Relaxed structures from a DFT study of the Ga vacancy at the Ga core of the 90° Shockley partial in GaAs (F-43m)

They can include metastable forms and reference structures, such as a clean host or a free molecule. Learned potentials proposed many of the starting structures, and made any amorphous part.

The defect in the dipole's cell (As288Ga287, charge +1), relaxed in r2SCAN:
575
Lattice="19.6274 -19.6999 0.0151 21.968 19.6999 -0.0305 0 0 16.0337" pbc="T T T"
Ga 22.744 -15.989 0.009
Ga 18.004 -12.702 0.009
As 10.984 -10.259 0.02
As 17.971 -10.244 0.007
Ga 20.289 -9.424 0.005
As 20.321 -6.968 0.004
As 27.204 -6.986 -0.001
Ga 29.508 -6.196 0.019
Ga 8.619 -6.129 0.014
Ga 15.7 -6.099 0
Ga 22.638 -6.147 0.001
As 8.559 -3.654 0.015
As 22.753 -3.689 -0.002
As 29.562 -3.74 0.01
Ga 3.836 -2.874 0.009
Ga 18.155 -2.845 -0.003
As 3.536 -0.412 0.035
As 18.435 -0.401 -0.006
As 35.452 2.829 -0.001
As 7.673 2.919 0
As 21.115 2.864 -0.007
Ga 16.505 3.722 -0.003
Ga 23.447 3.699 -0.009
Ga 37.763 3.716 -0.017
As 30.6 6.098 0.027
As 16.701 6.167 0.003
As 23.575 6.157 -0.005
Ga 12.183 7.002 -0.008
Ga 18.992 6.978 -0.003
Ga 25.905 6.969 -0.001
Ga 32.938 6.952 -0.003
As 12.147 9.428 -0.005
As 19.025 9.432 0
As 25.95 9.435 -0.005
Ga 14.445 10.22 0.029
Ga 21.321 10.261 -0.009
Ga 28.277 10.254 0.007
As 21.29 12.721 -0.014
As 28.264 12.727 -0.009
Ga 16.696 13.471 -0.011
Ga 23.593 13.542 -0.017
Ga 18.856 16.802 -0.026
Ga 8.09 0.488 0.072
Ga 30.581 3.613 0.081
As 14.411 12.657 0.068
Ga 31.873 -3.013 0.212
As 32.429 -0.623 0.72
As 34.725 -0.614 1.733
As 14.846 -0.245 1.802
As 12.277 -3.604 1.912
As 28.78 -0.475 1.945
Ga 24.291 0.422 1.927
Ga 11.297 0.679 1.878
Ga 13.372 3.777 1.898
As 16.996 -16.812 2.002
Ga 19.299 -15.979 2.006
As 19.178 -13.529 2.006
As 26.06 -13.491 1.991
Ga 14.473 -12.742 2.013
Ga 21.481 -12.707 2.005
As 14.469 -10.26 2.01
As 21.443 -10.255 2.003
As 28.314 -10.238 1.997
Ga 30.628 -9.495 2.007
Ga 9.815 -9.407 2.027
Ga 16.801 -9.421 2.011
Ga 23.744 -9.428 2.004
As 30.611 -7.071 2.009
As 16.836 -6.953 2.012
As 23.769 -6.978 2.002
As 9.833 -6.915 2.018
Ga 26.073 -6.17 2
Ga 12.185 -6.079 1.966
Ga 19.172 -6.138 2.009
As 5.048 -3.67 2.02
As 19.286 -3.681 2.008
As 26.161 -3.715 1.995
Ga 35.109 -3.032 2.003
Ga 21.623 -2.857 1.997
Ga 28.465 -2.932 2.01
Ga 7.372 -2.802 2.048
Ga 14.693 -2.68 1.982
As 21.929 -0.409 1.972
Ga 4.704 0.436 2.04
Ga 17.23 0.404 1.97
Ga 39.295 0.436 1.951
As 4.261 2.876 1.995
As 17.667 2.858 1.977
As 24.62 2.867 1.982
As 11.018 3.058 1.988
Ga 34.156 3.572 2.003
Ga 19.973 3.682 1.992
Ga 26.994 3.662 1.993
Ga 6.504 3.776 1.986
As 20.118 6.143 1.999
As 27.081 6.131 1.996
As 34.104 6.071 1.991
As 13.29 6.211 2.005
Ga 29.43 6.932 2.037
Ga 8.713 7.038 1.966
Ga 15.586 6.99 2.003
Ga 22.424 6.978 1.998
As 15.588 9.426 2.027
As 22.473 9.441 1.997
As 29.461 9.42 2.011
Ga 17.879 10.243 2.004
Ga 24.787 10.265 1.997
As 17.84 12.692 2.003
As 24.77 12.731 1.99
Ga 20.124 13.526 1.991
Ga 27.089 13.562 1.997
As 20.017 15.981 1.976
Ga 22.298 16.818 1.97
As 21.995 19.278 1.95
Ga 32.896 -6.294 2.115
As 31.707 2.77 2.133
As 32.856 -3.865 2.238
As 7.113 -0.331 2.159
Ga 31.026 0.397 2.448
Ga 11.155 -2.835 3.946
As 11.829 -0.449 3.924
As 38.09 -0.426 3.894
Ga 27.627 0.401 3.899
Ga 35.7 0.418 3.868
As 20.45 -16.821 4.008
Ga 22.736 -15.986 4.014
As 15.681 -13.539 4.012
As 22.626 -13.539 4.01
Ga 18.003 -12.711 4.008
Ga 24.912 -12.708 4.009
As 10.984 -10.272 4.024
As 17.973 -10.253 4.008
As 24.87 -10.267 4.008
Ga 27.162 -9.463 4.003
Ga 13.308 -9.397 4.011
Ga 20.291 -9.432 4.008
As 20.324 -6.977 4.006
As 27.16 -7.034 4.006
As 13.331 -6.912 4
Ga 29.47 -6.327 4.012
Ga 22.638 -6.15 4.005
Ga 15.682 -6.094 4.014
Ga 8.667 -6.039 4.026
As 29.459 -3.914 3.999
As 36.243 -3.763 4.026
As 22.749 -3.696 3.998
As 15.764 -3.629 4.008
As 8.681 -3.527 4.032
Ga 3.793 -2.88 4.006
Ga 25.064 -2.877 3.996
Ga 18.139 -2.834 4.01
As 3.469 -0.421 3.976
As 18.407 -0.386 3.998
As 25.324 -0.424 3.966
Ga 1.144 0.426 3.969
Ga 14.187 0.395 4.016
Ga 20.784 0.418 3.988
As 28.14 2.823 4.02
As 14.303 2.878 3.982
As 21.126 2.865 3.989
As 35.423 2.859 3.989
As 7.593 3.008 4.001
Ga 16.599 3.688 3.994
Ga 23.462 3.692 3.987
Ga 37.761 3.704 3.97
Ga 9.855 3.867 4.009
As 16.686 6.145 4.011
As 23.585 6.155 3.995
As 9.855 6.28 3.969
Ga 32.939 6.935 4.005
Ga 12.164 7.02 3.999
Ga 18.984 6.962 4.002
Ga 25.916 6.974 3.997
As 12.141 9.448 4.01
As 19.016 9.416 4.004
As 25.965 9.446 3.997
Ga 14.45 10.203 4.037
Ga 21.312 10.249 4.001
Ga 28.295 10.28 4.006
As 21.278 12.707 3.995
As 28.302 12.767 3.996
Ga 16.695 13.486 4.014
Ga 23.578 13.529 3.99
As 23.465 15.986 3.977
Ga 18.858 16.821 3.972
Ga 30.563 3.604 4.128
As 30.594 6.09 4.069
As 14.428 12.631 4.077
Ga 31.668 -3.038 4.241
Ga 8.107 0.624 4.289
As 31.147 -0.636 4.768
Ga 10.298 0.62 5.448
As 28.841 -0.621 5.758
As 34.786 -0.477 5.919
Ga 39.251 0.423 5.911
As 10.961 2.944 5.945
As 21.977 19.283 5.933
As 16.966 -16.823 6.009
Ga 19.276 -15.99 6.01
As 19.166 -13.538 6.015
As 26.05 -13.491 6.027
Ga 14.512 -12.702 6.019
Ga 21.471 -12.715 6.014
As 21.434 -10.263 6.015
As 14.488 -10.235 6.013
As 28.312 -10.235 6.01
Ga 30.621 -9.475 6.028
Ga 9.816 -9.415 6.027
Ga 16.819 -9.418 6.012
Ga 23.735 -9.439 6.012
As 16.852 -6.959 6.005
As 23.756 -6.991 6.012
As 30.609 -7.047 6.037
As 9.83 -6.923 6.025
Ga 26.06 -6.199 6.014
Ga 12.177 -6.074 6.024
Ga 19.184 -6.142 6.009
As 26.123 -3.755 6.009
As 4.994 -3.714 6.005
As 19.302 -3.687 5.999
As 12.231 -3.588 6.035
Ga 28.422 -3.025 5.984
Ga 21.637 -2.859 6.003
Ga 35.085 -2.941 6.013
Ga 7.294 -2.832 6.006
Ga 14.654 -2.789 6.05
As 6.74 -0.414 6.036
As 21.929 -0.41 5.991
Ga 4.466 0.422 6.023
Ga 24.262 0.433 5.984
As 4.236 2.881 6.007
As 17.698 2.863 6.01
As 24.602 2.876 6.001
Ga 13.259 3.736 5.981
Ga 20.012 3.683 6.002
Ga 26.961 3.688 5.996
Ga 34.238 3.688 6.033
Ga 6.491 3.773 6.013
As 20.121 6.144 6.006
As 27.07 6.149 6.009
As 34.158 6.149 6.007
As 13.267 6.178 5.998
Ga 8.707 7.037 5.982
Ga 15.57 6.966 6.016
Ga 22.431 6.969 6.001
Ga 29.414 6.958 6.045
As 15.58 9.408 6.039
As 22.468 9.429 6.003
As 29.455 9.435 6.018
Ga 17.875 10.223 6.009
Ga 24.781 10.245 6.001
As 17.843 12.669 6.007
As 24.75 12.707 5.994
Ga 20.12 13.527 5.996
Ga 27.063 13.527 5.992
As 20.009 15.986 5.982
Ga 22.289 16.822 5.978
Ga 32.904 -6.283 6.091
Ga 17.329 0.415 6.064
As 31.91 2.823 6.147
As 32.871 -3.85 6.169
As 14.939 -0.34 6.204
Ga 32.554 0.442 6.452
As 10.161 -0.398 7.713
Ga 10.82 -2.797 7.939
As 25.479 -0.419 7.927
Ga 27.877 0.416 7.891
Ga 35.939 0.391 7.877
Ga 9.875 3.813 7.933
As 20.433 -16.823 8.02
Ga 22.718 -15.983 8.014
As 15.685 -13.532 8.026
As 22.625 -13.532 8.022
Ga 18.006 -12.707 8.024
Ga 24.906 -12.673 8.017
As 10.983 -10.264 8.035
As 17.974 -10.25 8.02
As 24.883 -10.233 8.021
Ga 13.314 -9.418 8.023
Ga 20.291 -9.428 8.02
Ga 27.186 -9.429 8.018
As 20.324 -6.971 8.017
As 27.203 -6.984 8.022
As 13.354 -6.942 8.011
Ga 29.508 -6.196 8.034
Ga 8.595 -6.148 8.025
Ga 15.707 -6.142 8.018
Ga 22.64 -6.147 8.017
As 36.234 -3.79 8.001
As 8.506 -3.685 8.013
As 15.823 -3.688 8.014
As 22.757 -3.688 8.01
As 29.562 -3.739 8.027
Ga 3.797 -2.89 8.015
Ga 18.186 -2.868 8.017
Ga 25.075 -2.862 8.007
As 3.408 -0.436 8.035
As 18.509 -0.423 8.025
As 38.241 -0.433 7.959
Ga 1.078 0.418 8.011
Ga 7.882 0.424 7.997
Ga 20.833 0.418 8.002
As 35.451 2.826 8.017
As 7.641 2.892 7.986
As 21.133 2.867 8.013
As 28.176 2.853 7.978
As 14.367 3.006 8.018
Ga 16.657 3.748 8.016
Ga 23.463 3.7 8.009
Ga 37.763 3.712 8.001
As 30.6 6.097 8.043
As 9.848 6.234 7.972
As 16.712 6.185 8.023
As 23.577 6.155 8.012
Ga 32.938 6.947 8.013
Ga 12.153 6.999 7.995
Ga 19.007 6.987 8.013
Ga 25.906 6.964 8.015
As 12.14 9.425 8.006
As 19.024 9.435 8.018
As 25.944 9.426 8.011
Ga 14.44 10.215 8.042
Ga 28.27 10.241 8.022
Ga 21.32 10.257 8.007
As 21.278 12.713 8.003
As 28.244 12.707 8.004
Ga 16.694 13.469 8.005
Ga 23.579 13.529 7.998
As 23.465 15.987 7.987
Ga 18.856 16.801 7.992
Ga 30.58 3.612 8.097
As 14.409 12.653 8.084
Ga 31.874 -3.012 8.229
Ga 13.899 0.623 8.273
As 32.432 -0.623 8.737
Ga 11.643 0.678 9.305
As 34.728 -0.614 9.753
As 12.226 -3.543 9.912
Ga 24.311 0.423 9.947
As 11.013 2.981 9.898
Ga 6.496 3.761 9.949
As 16.991 -16.815 10.026
Ga 19.293 -15.979 10.029
As 19.175 -13.529 10.028
As 26.055 -13.504 10.01
Ga 14.473 -12.746 10.032
Ga 21.477 -12.706 10.025
As 14.47 -10.266 10.029
As 21.442 -10.254 10.024
As 28.314 -10.258 10.017
Ga 30.622 -9.498 10.02
Ga 9.819 -9.409 10.041
Ga 16.806 -9.436 10.027
Ga 23.742 -9.427 10.025
As 30.608 -7.074 10.024
As 16.846 -6.973 10.031
As 23.768 -6.976 10.022
As 9.833 -6.916 10.023
Ga 19.18 -6.151 10.026
Ga 26.072 -6.168 10.021
Ga 12.176 -6.042 9.981
As 5.002 -3.709 10.03
As 19.306 -3.694 10.029
As 26.16 -3.713 10.014
Ga 35.108 -3.033 10.021
Ga 21.64 -2.858 10.014
Ga 28.465 -2.931 10.027
Ga 14.689 -2.819 10.004
As 28.777 -0.474 9.96
As 6.891 -0.441 10.036
As 21.958 -0.411 9.999
Ga 4.528 0.428 10.024
Ga 39.285 0.433 9.988
As 4.243 2.88 10.006
As 17.708 2.87 10.027
As 24.627 2.869 10.004
Ga 34.155 3.57 10.021
Ga 20.015 3.692 10.023
Ga 26.999 3.663 10.012
Ga 13.267 3.853 10.007
As 20.124 6.149 10.019
As 27.084 6.132 10.014
As 34.103 6.069 10.009
As 13.286 6.264 10.019
Ga 8.716 7.012 9.981
Ga 15.595 6.998 10.032
Ga 22.431 6.977 10.017
As 15.59 9.432 10.042
As 22.468 9.436 10.015
As 29.462 9.419 10.027
Ga 17.88 10.246 10.024
Ga 24.781 10.252 10.014
As 17.838 12.693 10.021
As 24.751 12.713 10.006
Ga 20.123 13.525 10.01
Ga 27.067 13.529 10.009
As 20.012 15.98 9.997
Ga 22.291 16.816 9.993
As 21.981 19.276 10.003
Ga 32.894 -6.296 10.13
Ga 7.329 -2.901 10.056
As 15.157 -0.402 10.068
Ga 17.47 0.414 10.059
Ga 29.432 6.932 10.054
As 31.705 2.77 10.15
As 32.855 -3.866 10.254
Ga 31.024 0.396 10.463
As 11.556 -0.326 11.727
As 38.085 -0.428 11.927
Ga 27.631 0.402 11.919
Ga 35.697 0.417 11.891
Ga 9.952 3.776 11.929
As 20.455 -16.821 12.032
Ga 22.74 -15.983 12.032
As 15.68 -13.541 12.031
As 22.626 -13.538 12.031
Ga 18.002 -12.712 12.03
Ga 24.914 -12.714 12.025
As 10.984 -10.27 12.041
As 17.973 -10.255 12.032
As 24.872 -10.272 12.027
Ga 27.167 -9.473 12.022
Ga 13.306 -9.391 12.022
Ga 20.29 -9.434 12.028
As 20.325 -6.979 12.029
As 27.16 -7.042 12.024
As 13.33 -6.901 12.006
Ga 29.47 -6.33 12.029
Ga 8.668 -6.062 12.033
Ga 15.691 -6.112 12.031
Ga 22.638 -6.149 12.024
As 29.458 -3.917 12.016
As 36.242 -3.764 12.045
As 15.786 -3.656 12.04
As 22.752 -3.695 12.021
As 8.691 -3.554 12.022
Ga 3.799 -2.894 12.032
Ga 25.066 -2.874 12.015
Ga 11.146 -2.761 11.984
Ga 18.159 -2.844 12.026
As 3.482 -0.43 12.047
As 25.328 -0.421 11.992
Ga 1.146 0.426 12.022
Ga 20.842 0.417 12.033
Ga 7.601 0.644 12.035
As 28.141 2.824 12.04
As 14.277 2.881 11.999
As 21.137 2.868 12.026
As 35.422 2.859 12.009
As 7.633 3.028 11.998
Ga 16.585 3.679 12.035
Ga 23.469 3.695 12.013
Ga 37.76 3.703 11.992
As 16.684 6.142 12.032
As 9.862 6.212 11.979
As 23.588 6.157 12.016
Ga 32.939 6.937 12.022
Ga 12.156 7.025 12.025
Ga 18.983 6.96 12.024
Ga 25.918 6.974 12.016
As 19.016 9.416 12.022
As 25.965 9.445 12.014
As 12.132 9.45 12.027
Ga 21.313 10.248 12.02
Ga 28.295 10.275 12.023
As 21.278 12.706 12.014
As 28.299 12.76 12.009
Ga 16.694 13.485 12.033
Ga 23.579 13.526 12.01
As 23.467 15.984 12
Ga 18.857 16.82 11.994
As 18.494 -0.402 12.094
Ga 14.074 0.385 12.097
Ga 30.564 3.606 12.146
As 30.594 6.092 12.087
Ga 14.446 10.201 12.054
As 14.425 12.63 12.093
Ga 31.667 -3.04 12.258
As 31.145 -0.637 12.784
As 28.842 -0.623 13.777
Ga 11.114 0.72 13.833
As 34.778 -0.479 13.938
Ga 39.258 0.426 13.941
As 16.972 -16.82 14.029
Ga 19.283 -15.989 14.033
As 19.167 -13.536 14.037
As 26.067 -13.498 14.039
Ga 14.51 -12.698 14.034
Ga 21.472 -12.715 14.037
As 21.434 -10.262 14.035
As 28.321 -10.257 14.024
As 14.486 -10.231 14.024
Ga 9.818 -9.41 14.046
Ga 16.816 -9.412 14.033
Ga 23.735 -9.439 14.028
As 16.849 -6.954 14.032
As 23.755 -6.992 14.03
As 9.837 -6.916 14.04
Ga 26.059 -6.2 14.029
Ga 12.183 -6.057 14.028
Ga 19.183 -6.139 14.029
As 26.122 -3.755 14.027
As 5.029 -3.698 14.028
As 19.3 -3.687 14.029
As 12.267 -3.57 14.025
Ga 28.421 -3.027 14.001
Ga 7.363 -2.889 14.009
Ga 21.634 -2.86 14.025
Ga 35.082 -2.941 14.031
Ga 14.688 -2.676 14.035
As 21.945 -0.413 14.041
Ga 4.595 0.432 14.044
Ga 24.271 0.434 14.016
As 4.27 2.881 14.02
As 17.662 2.854 14.049
As 24.605 2.878 14.025
As 11.041 3.089 13.988
Ga 19.974 3.678 14.024
Ga 26.963 3.69 14.017
As 20.117 6.141 14.026
As 13.29 6.214 14.014
As 27.071 6.152 14.028
As 34.157 6.151 14.025
Ga 8.732 7.008 13.997
Ga 15.587 6.994 14.041
Ga 22.427 6.97 14.02
As 22.472 9.433 14.021
As 29.457 9.439 14.036
Ga 17.883 10.233 14.027
Ga 24.786 10.252 14.019
As 17.849 12.678 14.025
As 24.763 12.717 14.012
Ga 20.126 13.533 14.016
Ga 27.081 13.535 14.011
As 20.017 15.991 14.002
Ga 22.3 16.825 14.002
As 21.99 19.284 13.978
Ga 30.623 -9.477 14.052
As 30.608 -7.049 14.056
Ga 32.904 -6.285 14.108
As 6.989 -0.417 14.099
Ga 17.203 0.401 14.057
Ga 34.236 3.69 14.051
Ga 6.521 3.769 14.053
Ga 13.406 3.782 14.097
Ga 29.415 6.961 14.064
As 15.589 9.428 14.055
As 32.869 -3.852 14.186
As 31.909 2.824 14.164
As 14.803 -0.25 14.297
Ga 32.549 0.443 14.469
As 10.481 -0.395 15.9
Ga 27.88 0.415 15.913
Ga 35.933 0.394 15.892
As 20.456 -16.821 16.033
As 15.684 -13.528 16.041
As 22.636 -13.536 16.036
Ga 24.914 -12.675 16.034
As 24.887 -10.234 16.031
Ga 13.316 -9.413 16.033
Ga 27.19 -9.431 16.025
As 13.357 -6.94 16.015
As 36.234 -3.788 16.018
As 15.797 -3.646 16.026
Ga 10.923 -2.877 15.987
Ga 25.072 -2.863 16.025
As 25.484 -0.421 15.953
As 38.232 -0.434 15.973
Ga 1.158 0.426 16.022
Ga 20.772 0.418 16.018
As 14.337 2.684 16.02
As 28.177 2.852 15.997
Ga 9.902 3.827 16.012
As 9.872 6.246 16.007
As 23.494 16.003 16.004
